Relaxed surfaces of ZrGe2O6 (P42/mnm)

Miller indices refer to the conventional cell with roughly a = 4.5 Å, c = 9.0 Å. A slab's termination, or an adsorbate's site, needn't be the most stable one. Unless it was free, the lattice is the bulk crystal's, which may come from another functional.

A (101) slab (12 Ge, 36 O and 6 Zr atoms), relaxed in r2SCAN+rVV10:
54
Lattice="4.5709 0 0 0 10.073 0 0 0 26.2631" pbc="T T F"
O 0.494 4.646 7.367
O 1.791 9.683 7.367
O 3.719 1.792 7.591
O 3.138 6.828 7.591
Ge 4.492 3.205 8.127
Ge 2.365 8.241 8.127
Zr 2.339 0.897 8.826
Zr 4.518 5.934 8.826
O 1.35 2.69 9.045
O 0.935 7.727 9.045
O 3.495 4.144 9.294
O 3.361 9.181 9.294
O 0.914 0.201 10.334
O 1.371 5.237 10.334
O 3.256 1.857 10.542
Ge 2.253 3.526 10.52
O 3.601 6.893 10.542
Ge 0.033 8.562 10.52
O 0.926 2.821 11.586
O 1.36 7.857 11.586
Ge 0.028 1.163 11.735
Ge 2.258 6.199 11.735
O 3.043 4.497 11.891
O 3.814 9.533 11.891
O 1.374 0.671 13.055
Zr 0 3.85 13.132
O 0.911 5.708 13.055
Zr 2.285 8.887 13.132
O 3.66 1.993 13.208
O 3.197 7.029 13.208
O 1.528 3.204 14.372
O 0.757 8.241 14.372
Ge 2.313 1.502 14.528
Ge 4.543 6.538 14.528
O 3.645 4.88 14.677
O 3.211 9.917 14.677
O 0.97 0.808 15.721
Ge 2.318 4.175 15.743
O 1.315 5.844 15.721
Ge 4.538 9.212 15.743
O 3.2 2.464 15.929
O 3.657 7.5 15.929
O 1.076 3.557 16.97
O 1.21 8.593 16.97
O 3.221 5.011 17.218
O 3.636 10.047 17.218
Zr 0.053 1.767 17.437
Zr 2.232 6.803 17.437
Ge 0.079 4.496 18.137
Ge 2.206 9.533 18.137
O 1.433 0.873 18.672
O 0.852 5.909 18.672
O 4.077 3.055 18.896
O 2.78 8.091 18.896

A (001) slab (8 Ge, 24 O and 4 Zr atoms), relaxed in r2SCAN+rVV10:
36
Lattice="4.5709 0 0 0 4.5709 0 0 0 31.6754" pbc="T T F"
O 3.464 1.106 7.466
O 1.106 3.464 7.466
Ge 2.285 2.285 7.934
Zr 0 0 8.869
O 1.42 1.42 9.244
O 3.15 3.15 9.244
O 3.658 0.913 10.639
O 0.913 3.658 10.639
Ge 2.285 2.285 10.72
Ge 0 0 12.015
O 1.358 1.358 12.025
O 3.213 3.213 12.025
O 3.747 0.824 13.561
O 0.824 3.747 13.561
Zr 2.285 2.285 13.65
Ge 0 0 15.046
O 1.347 1.347 15.219
O 3.224 3.224 15.219
O 3.632 0.939 16.456
O 0.939 3.632 16.456
Ge 2.285 2.285 16.63
Zr 0 0 18.025
O 1.462 1.462 18.114
O 3.109 3.109 18.114
O 3.643 0.927 19.65
Ge 2.285 2.285 19.66
O 0.927 3.643 19.65
Ge 0 0 20.955
O 1.373 1.373 21.036
O 3.198 3.198 21.036
O 3.706 0.865 22.432
O 0.865 3.706 22.432
Zr 2.285 2.285 22.806
Ge 0 0 23.741
O 1.179 1.179 24.209
O 3.392 3.392 24.209

A (101) slab (20 Ge, 60 O and 10 Zr atoms), relaxed in r2SCAN+rVV10 with the first 34 atoms held:
90
Lattice="4.5709 0 0 0 10.073 0 0 0 34.4095" pbc="T T F"
O 3.64 1.997 13.233
O 3.217 7.034 13.233
O 1.462 3.187 14.434
O 0.823 8.223 14.434
Ge 2.285 1.479 14.489
Ge 0 6.516 14.489
O 3.64 4.859 14.69
O 3.217 9.895 14.69
O 0.931 0.768 15.646
O 1.354 5.805 15.646
Ge 2.285 4.147 15.847
Ge 0 9.184 15.847
O 3.109 2.44 15.902
O 3.747 7.476 15.902
O 0.931 3.63 17.104
O 1.354 8.666 17.104
Zr 0 1.776 17.205
Zr 2.285 6.813 17.205
O 3.217 4.959 17.306
O 3.64 9.996 17.306
O 1.462 1.113 18.508
O 0.823 6.149 18.508
Ge 0 4.442 18.562
Ge 2.285 9.478 18.562
O 3.64 2.784 18.763
O 3.217 7.821 18.763
O 1.354 3.73 19.72
O 0.931 8.767 19.72
Ge 2.285 2.073 19.921
Ge 0 7.11 19.921
O 3.109 0.365 19.975
O 3.747 5.402 19.975
O 0.931 1.555 21.177
O 1.354 6.592 21.177
O 0.493 4.642 7.373
O 1.793 9.678 7.373
O 3.723 1.787 7.601
O 3.133 6.824 7.601
Ge 4.494 3.201 8.137
Ge 2.362 8.238 8.137
Zr 2.34 0.892 8.833
Zr 4.516 5.928 8.833
O 1.353 2.687 9.055
O 0.932 7.724 9.055
O 3.5 4.138 9.306
O 3.357 9.174 9.306
O 0.907 0.202 10.327
O 1.378 5.239 10.327
Ge 2.247 3.525 10.531
Ge 0.038 8.562 10.531
O 3.251 1.853 10.556
O 3.605 6.89 10.556
O 0.921 2.822 11.604
O 1.365 7.859 11.604
Ge 0.024 1.164 11.73
Ge 2.262 6.2 11.73
O 3.039 4.498 11.897
O 3.817 9.535 11.897
O 1.369 0.663 13.03
O 0.916 5.699 13.03
Zr 4.55 3.846 13.161
Zr 2.306 8.882 13.161
Zr 2.265 4.743 21.248
Zr 0.021 9.78 21.248
O 3.201 2.89 21.38
O 3.655 7.926 21.38
O 0.754 4.091 22.513
O 1.532 9.127 22.513
Ge 4.547 2.389 22.68
Ge 2.309 7.425 22.68
O 3.65 0.73 22.806
O 3.206 5.766 22.806
Ge 2.324 0.027 23.879
O 1.32 1.699 23.854
Ge 4.533 5.064 23.879
O 0.966 6.736 23.854
O 3.663 3.35 24.082
O 3.193 8.387 24.082
O 1.214 4.451 25.103
O 1.071 9.488 25.103
O 3.217 0.865 25.354
O 3.639 5.902 25.354
Zr 2.23 2.661 25.577
Zr 0.055 7.697 25.577
Ge 0.077 0.351 26.273
Ge 2.208 5.388 26.273
O 0.848 1.765 26.808
O 1.438 6.802 26.808
O 2.778 3.947 27.036
O 4.078 8.984 27.036
